Relaxed surfaces of In2Se5 (P212121)

Miller indices refer to the conventional cell with roughly a = 8.1 Å, b = 5.3 Å, c = 18.9 Å. A slab's termination, or an adsorbate's site, needn't be the most stable one. Unless it was free, the lattice is the bulk crystal's, which may come from another functional.

A (110) slab (24 In and 60 Se atoms), relaxed in r2SCAN+D4 with the first 40 atoms held:
84
Lattice="9.7188 0 0 0 18.765 0 0 0 29.1959" pbc="T T F"
Se 5.834 5.893 11.628
Se 0.829 17.443 11.576
In 3.332 12.864 11.712
Se 5.484 1.322 11.887
In 3.225 5.923 11.918
Se 0.73 12.872 12.001
Se 2.667 3.49 12.738
In 0.172 15.305 12.82
Se 7.632 10.705 12.851
In 0.065 3.482 13.026
Se 7.281 15.275 13.11
Se 2.568 8.06 13.162
Se 4.757 8.976 13.304
Se 9.236 5.933 13.838
In 6.752 12.842 13.949
Se 4.454 17.413 13.946
In 6.606 5.901 14.129
Se 4.112 12.832 14.241
Se 9.101 1.352 14.269
Se 1.558 0.406 14.394
Se 8.633 9.789 14.802
Se 1.09 10.734 14.927
Se 6.079 3.45 14.955
In 3.585 15.283 15.067
In 3.439 3.46 15.247
Se 5.737 8.031 15.25
Se 0.955 15.315 15.358
Se 5.434 18.359 15.892
Se 7.623 17.443 16.033
Se 2.91 5.893 16.085
In 0.407 12.864 16.17
Se 2.559 1.322 16.345
In 0.3 5.923 16.376
Se 7.524 12.872 16.458
Se 9.461 3.49 17.195
Se 4.707 10.705 17.309
In 6.966 15.305 17.278
In 6.859 3.482 17.484
Se 9.362 8.06 17.62
Se 4.356 15.275 17.568
Se 8.727 5.624 7.096
In 6.375 5.942 7.9
Se 5.551 3.474 8.295
Se 0.737 10.719 8.533
Se 5.425 8.126 8.686
Se 7.642 8.996 8.928
In 3.07 3.438 9.11
Se 2.448 5.918 9.344
In 9.506 5.891 9.522
Se 6.64 12.895 9.589
Se 7.387 17.3 9.568
Se 2.352 1.126 9.711
Se 4.607 0.327 9.953
In 9.001 12.227 9.971
Se 1.858 9.722 10.396
Se 3.975 10.764 10.401
Se 9.048 3.449 10.492
In 6.252 15.235 10.674
In 6.453 3.447 10.833
Se 8.63 7.954 10.795
Se 3.705 15.3 10.998
Se 8.352 18.323 11.473
Se 1.838 8.94 17.723
Se 6.486 5.918 18.198
In 3.738 12.829 18.362
Se 1.561 17.336 18.4
In 3.939 5.853 18.522
Se 1.143 12.831 18.704
Se 8.332 0.339 18.8
Se 6.216 1.382 18.795
In 1.19 2.844 19.225
Se 5.584 9.71 19.243
Se 7.839 10.509 19.485
Se 3.551 3.512 19.607
Se 2.804 7.918 19.628
In 0.685 15.273 19.674
Se 7.743 15.301 19.852
In 7.121 12.821 20.086
Se 2.549 18.378 20.268
Se 4.766 17.509 20.51
Se 9.454 1.337 20.663
Se 4.64 12.856 20.901
In 3.816 15.325 21.296
Se 1.464 15.006 22.1

A (210) slab (32 In and 80 Se atoms), relaxed in r2SCAN+D4 with the first 48 atoms held:
112
Lattice="13.4064 0 0 0 18.765 0 0 0 28.9236" pbc="T T F"
Se 8.743 3.45 11.894
Se 2.022 3.49 11.9
Se 5.378 5.893 11.906
Se 12.092 5.933 11.89
Se 4.962 1.322 12.034
Se 8.323 8.031 12.059
Se 11.821 1.352 12.252
Se 1.788 8.06 12.268
Se 11.202 9.789 12.599
Se 7.824 18.359 12.564
Se 0.426 0.406 13.093
Se 3.805 8.976 13.128
Se 13.213 10.734 13.44
Se 9.841 17.443 13.424
Se 3.305 17.413 13.633
Se 6.667 10.705 13.658
Se 2.885 12.832 13.798
Se 9.607 12.872 13.792
Se 6.25 15.275 13.786
Se 12.943 15.315 13.802
In 5.472 12.842 14.401
In 12.156 12.864 14.385
In 2.114 15.283 14.402
In 8.807 15.305 14.379
In 1.916 3.46 14.523
In 8.638 3.482 14.538
In 5.274 5.901 14.521
In 11.987 5.923 14.544
Se 4.503 3.45 15.125
Se 11.188 3.49 15.131
Se 1.138 5.893 15.138
Se 7.852 5.933 15.122
Se 0.721 1.322 15.266
Se 4.082 8.031 15.291
Se 7.581 1.352 15.483
Se 10.954 8.06 15.499
Se 6.962 9.789 15.831
Se 3.583 18.359 15.795
Se 9.592 0.406 16.324
Se 12.97 8.976 16.36
Se 8.973 10.734 16.672
Se 5.6 17.443 16.656
Se 2.426 10.705 16.889
Se 12.471 17.413 16.865
Se 12.051 12.832 17.03
Se 5.366 12.872 17.024
Se 2.009 15.275 17.017
Se 8.702 15.315 17.033
Se 10.825 12.783 7.114
Se 11.808 17.273 7.143
Se 0.953 10.396 7.503
In 10.94 15.087 8.042
In 3.543 3.544 8.621
Se 9.538 5.705 8.602
Se 2.58 5.844 8.618
In 7.038 5.956 8.614
Se 6.172 3.485 8.66
In 12.639 11.823 8.673
Se 2.741 1.182 8.908
Se 5.856 8.127 9.088
Se 12.085 18.342 9.233
Se 1.917 9.719 9.569
Se 4.759 0.356 9.901
Se 7.851 9.037 9.979
Se 3.904 10.92 9.964
Se 0.654 17.41 10.104
Se 10.719 10.762 10.418
Se 6.975 12.911 10.363
Se 7.47 17.385 10.446
Se 10.41 15.329 10.556
Se 3.623 15.468 10.597
Se 0.363 12.963 10.729
In 9.392 12.934 11.135
In 2.993 13.057 11.052
In 6.141 15.235 11.12
In 9.515 5.912 11.152
In 2.812 5.984 11.189
In 12.966 15.363 11.177
In 6.189 3.456 11.339
In 12.88 3.532 11.714
In 7.914 12.914 17.209
In 1.199 12.839 17.585
In 7.829 5.981 17.746
In 4.575 15.366 17.735
In 11.402 3.551 17.789
In 1.247 5.852 17.803
In 11.279 15.295 17.772
In 4.394 3.674 17.872
Se 7.024 3.58 18.195
Se 3.765 6.086 18.327
Se 10.385 5.946 18.367
Se 10.075 1.379 18.505
Se 13.324 8.003 18.478
Se 0.413 3.528 18.561
Se 6.734 8.028 18.82
Se 12.943 18.419 18.945
Se 3.483 1.538 18.96
Se 2.629 9.738 19.023
Se 5.47 0.337 19.354
Se 8.71 8.96 19.691
Se 1.531 17.509 19.835
Se 4.647 10.564 20.015
In 8.155 2.441 20.25
Se 1.216 12.868 20.263
In 3.845 12.926 20.302
Se 11.256 15.088 20.322
Se 4.807 15.227 20.306
In 0.349 15.339 20.309
In 9.854 5.705 20.882
Se 6.435 1.013 21.421
Se 9.969 3.401 21.81
Se 8.986 7.891 21.781

A (124) slab (40 In and 100 Se atoms), relaxed in r2SCAN+D4 with the first 71 atoms held:
140
Lattice="17.1038 0 0 3.3239 21.3256 0 0 0 28.6409" pbc="T T F"
Se 17.882 20.127 11.533
Se 3.653 11.979 11.628
In 14.868 1.334 11.724
In 12.743 14.873 11.867
Se 6.821 4.234 11.973
Se 13.307 17.366 11.986
In 17.604 4.408 12.233
Se 6.422 14.995 12.155
Se 9.32 6.88 12.312
Se 20.032 19.527 12.35
Se 7.06 18.605 12.351
Se 11.978 8.964 12.535
Se 14.127 9.976 12.481
In 6.096 12.409 12.487
Se 17.311 1.817 12.556
Se 16.897 12.536 12.744
Se 13.765 20.791 12.7
In 10.987 1.961 12.84
In 8.858 15.456 12.993
Se 2.973 4.878 13.082
Se 2.55 15.624 13.237
Se 9.194 17.985 13.194
Se 7.845 8.457 13.305
In 13.768 4.99 13.357
Se 5.711 7.413 13.361
Se 10.523 10.568 13.514
In 2.257 13.023 13.579
Se 13.451 2.392 13.706
Se 6.837 0.005 13.761
Se 13.036 13.182 13.857
In 7.147 2.538 13.953
In 5.023 16.076 14.096
Se 16.204 5.437 14.202
Se 5.586 18.57 14.214
Se 15.805 16.198 14.384
In 9.883 5.611 14.462
Se 1.599 8.083 14.541
Se 16.443 19.808 14.58
Se 12.311 20.73 14.578
Se 6.406 11.18 14.71
In 15.479 13.612 14.716
Se 9.591 3.02 14.784
Se 4.257 10.168 14.764
Se 2.72 0.669 14.929
Se 9.176 13.739 14.973
In 3.266 3.165 15.069
In 18.241 16.66 15.222
Se 12.355 6.081 15.311
Se 18.577 19.188 15.422
Se 17.228 9.66 15.534
Se 11.933 16.828 15.466
In 6.047 6.193 15.586
Se 15.094 8.616 15.59
Se 2.802 11.771 15.743
In 11.64 14.227 15.808
Se 5.73 3.596 15.935
Se 16.22 1.208 15.99
Se 5.315 14.386 16.085
In 16.53 3.741 16.182
In 14.405 17.28 16.325
Se 8.483 6.64 16.431
Se 14.969 19.773 16.443
Se 8.084 17.401 16.613
In 2.162 6.815 16.691
Se 1.266 0.608 16.807
Se 10.982 9.287 16.77
Se 8.722 21.012 16.809
Se 15.789 12.383 16.939
In 7.758 14.816 16.945
Se 1.87 4.224 17.013
Se 13.64 11.371 16.993
Se 2.001 9.784 6.98
Se 4.784 12.64 7.757
Se 5.36 16.274 7.952
Se 15.126 10.3 8.06
Se 8.034 5.19 8.164
In 3.969 10.195 8.413
Se 7.542 15.694 8.646
Se 4.227 4.921 8.821
Se 17.947 13.191 8.794
In 17.485 10.432 8.904
Se 6.114 6.322 8.965
In 6.971 13.265 8.999
Se 11.338 10.947 9.177
In 3.208 13.723 9.665
Se 3.919 16.21 9.788
Se 14.082 13.748 9.94
Se 17.022 5.585 10.059
In 13.749 10.998 10.083
Se 14.957 17.494 10.347
Se 2.548 7.792 10.449
Se 4.693 8.845 10.415
In 8.891 4.583 10.462
Se 7.561 11.332 10.548
Se 4.371 19.67 10.474
In 16.503 14.178 10.719
Se 11.149 3.515 10.798
Se 13.514 6.011 11.043
Se 15.567 7.191 11.049
In 4.407 3.764 11.097
Se 10.263 14.426 11.059
Se 18.156 9.428 11.231
In 10.181 11.733 11.246
Se 16.969 16.68 11.266
In 2.134 0.39 11.51
Se 4.472 1.197 11.467
In 10.42 18.323 16.886
Se 12.172 1.935 17.039
Se 18.382 14.998 17.155
In 12.668 4.443 17.381
Se 4.634 7.244 17.525
Se 9.508 10.905 17.649
Se 3.786 18.082 17.559
In 6.141 18.793 17.697
Se 7.359 9.893 17.832
Se 10.858 20.577 17.824
In 15.335 7.526 17.922
In 3.689 15.475 17.892
Se 12.311 13.093 17.985
Se 15.151 4.83 18.121
Se 8.487 2.465 18.155
In 8.894 4.987 18.465
Se 7.234 20.873 18.647
Se 17.88 7.876 18.669
Se 10.612 1.709 18.791
In 11.72 8.279 19.085
Se 8.113 13.804 19.246
Se 4.442 3.106 19.34
Se 11.292 5.532 19.279
Se 5.94 12.896 19.378
In 4.935 5.639 19.643
In 8.174 8.519 19.791
Se 14.101 8.335 19.965
Se 4.56 14.615 20.155
In 1.463 6.01 20.341
Se 0.79 3.564 20.439
Se 7.43 6.067 20.388
Se 2.94 2.878 21.124
Se 10.237 9.003 21.074
Se 3.558 6.795 21.465

A (122) slab (40 In and 100 Se atoms), relaxed in r2SCAN+D4 with the first 61 atoms held:
140
Lattice="17.1038 0 0 1.662 19.4368 0 0 0 28.6544" pbc="T T F"
Se 13.307 17.947 11.703
Se 16.22 1.301 11.895
Se 1.599 8.325 12.061
In 8.858 15.857 12.245
In 2.257 13.354 12.258
Se 7.06 19.069 12.343
Se 5.73 3.638 12.388
Se 12.355 6.2 12.351
Se 2.55 15.964 12.522
Se 1.266 0.53 12.552
In 6.047 6.246 12.644
Se 13.036 13.445 12.564
In 16.53 3.722 12.662
Se 4.257 10.303 12.756
Se 6.406 11.3 12.936
Se 9.194 18.272 13.02
Se 12.103 1.68 13.184
Se 15.094 8.603 13.204
Se 17.228 9.633 13.389
In 15.479 13.667 13.499
In 5.023 16.207 13.461
Se 1.87 4.002 13.582
Se 8.483 6.487 13.57
Se 9.176 13.732 13.779
Se 15.805 16.26 13.769
In 12.649 4.077 13.892
In 2.162 6.597 13.863
Se 2.802 11.639 14.077
Se 5.586 18.607 14.148
Se 8.499 1.961 14.34
Se 10.982 8.985 14.506
In 11.64 14.014 14.703
In 18.241 16.517 14.691
Se 14.781 0.292 14.788
Se 15.113 4.298 14.834
Se 4.635 6.86 14.796
Se 10.649 1.19 14.998
Se 5.315 14.105 15.01
Se 11.933 16.625 14.967
In 8.809 4.383 15.108
In 15.43 6.906 15.09
Se 13.64 10.963 15.201
Se 15.789 11.961 15.381
Se 18.577 18.932 15.466
Se 4.382 2.34 15.629
Se 7.373 9.263 15.649
Se 9.507 10.293 15.834
In 7.758 14.327 15.945
In 14.405 16.867 15.906
Se 11.252 4.662 16.028
Se 0.762 7.148 16.015
Se 1.455 14.392 16.224
Se 8.084 16.92 16.215
In 4.928 4.737 16.338
In 11.545 7.258 16.308
Se 12.185 12.299 16.522
Se 14.969 19.267 16.594
Se 0.778 2.621 16.786
Se 3.261 9.646 16.952
In 3.919 14.675 17.149
In 10.52 17.177 17.136
Se 11.263 12.345 7.529
Se 17.319 7.526 7.693
Se 13.533 7.087 8.23
Se 10.496 0.435 8.683
Se 15.389 8.465 8.687
Se 7.317 12.667 8.744
Se 14.102 14.917 8.879
In 13.255 12.38 8.981
Se 9.31 7.852 9.65
In 9.679 12.568 9.58
Se 6.901 0.654 9.731
In 1.068 6.514 9.845
Se 3.39 5.522 9.892
Se 14.755 18.423 9.894
Se 13.862 2.905 10.14
Se 3.512 13.079 10.077
Se 10.203 15.272 10.089
In 13.783 5.474 10.189
In 16.292 15.239 10.211
In 11.467 2.194 10.254
Se 9.452 3.843 10.259
Se 11.86 9.649 10.483
Se 16.938 17.648 10.48
Se 10.695 19.166 10.452
Se 14.037 10.673 10.648
Se 2.64 1.052 10.715
Se 5.785 7.882 10.712
In 5.942 12.891 10.882
In 12.582 15.543 11.01
Se 7.801 9.078 11.053
Se 16.124 5.861 11.307
Se 16.859 13.021 11.34
In 3.23 3.463 11.389
In 9.906 6.164 11.443
Se 6.412 15.58 11.372
In 7.745 2.307 11.473
Se 10.418 11.114 11.632
Se 3.948 17.295 16.981
In 6.245 18.546 16.972
Se 7.086 1.118 17.166
Se 7.401 4.976 17.205
Se 14.014 7.514 17.213
Se 14.621 14.72 17.33
Se 2.936 1.83 17.458
In 1.174 5.053 17.584
In 7.604 7.658 17.65
Se 5.896 11.726 17.709
Se 9.158 0.207 17.832
Se 8.023 12.729 17.917
Se 13.712 3.149 17.984
Se 16.713 9.902 18.074
Se 1.739 10.98 18.164
In 17.006 14.753 18.301
In 2.079 18.635 18.254
Se 3.579 5.385 18.472
Se 10.15 7.886 18.457
Se 10.606 15.028 18.511
Se 5.555 0.472 18.889
In 14.314 5.505 18.932
In 3.994 8.106 18.946
Se 4.518 13.122 19.056
Se 10.072 3.375 19.208
Se 16.279 1.732 19.335
In 12.998 15.323 19.368
Se 17.569 17.045 19.489
Se 13.089 17.94 19.498
In 15.476 18.631 19.541
Se 12.224 2.508 19.715
Se 16.816 5.631 19.719
In 10.843 5.732 19.716
In 17.558 8.166 19.698
Se 6.369 7.916 19.83
Se 1.311 0.756 20.04
Se 15.067 12.345 20.145
Se 17.283 13.141 20.249
Se 14.79 1.013 21.044
Se 12.954 6.192 20.984
Se 2.514 8.33 21.057
Se 13.808 13.907 21.347
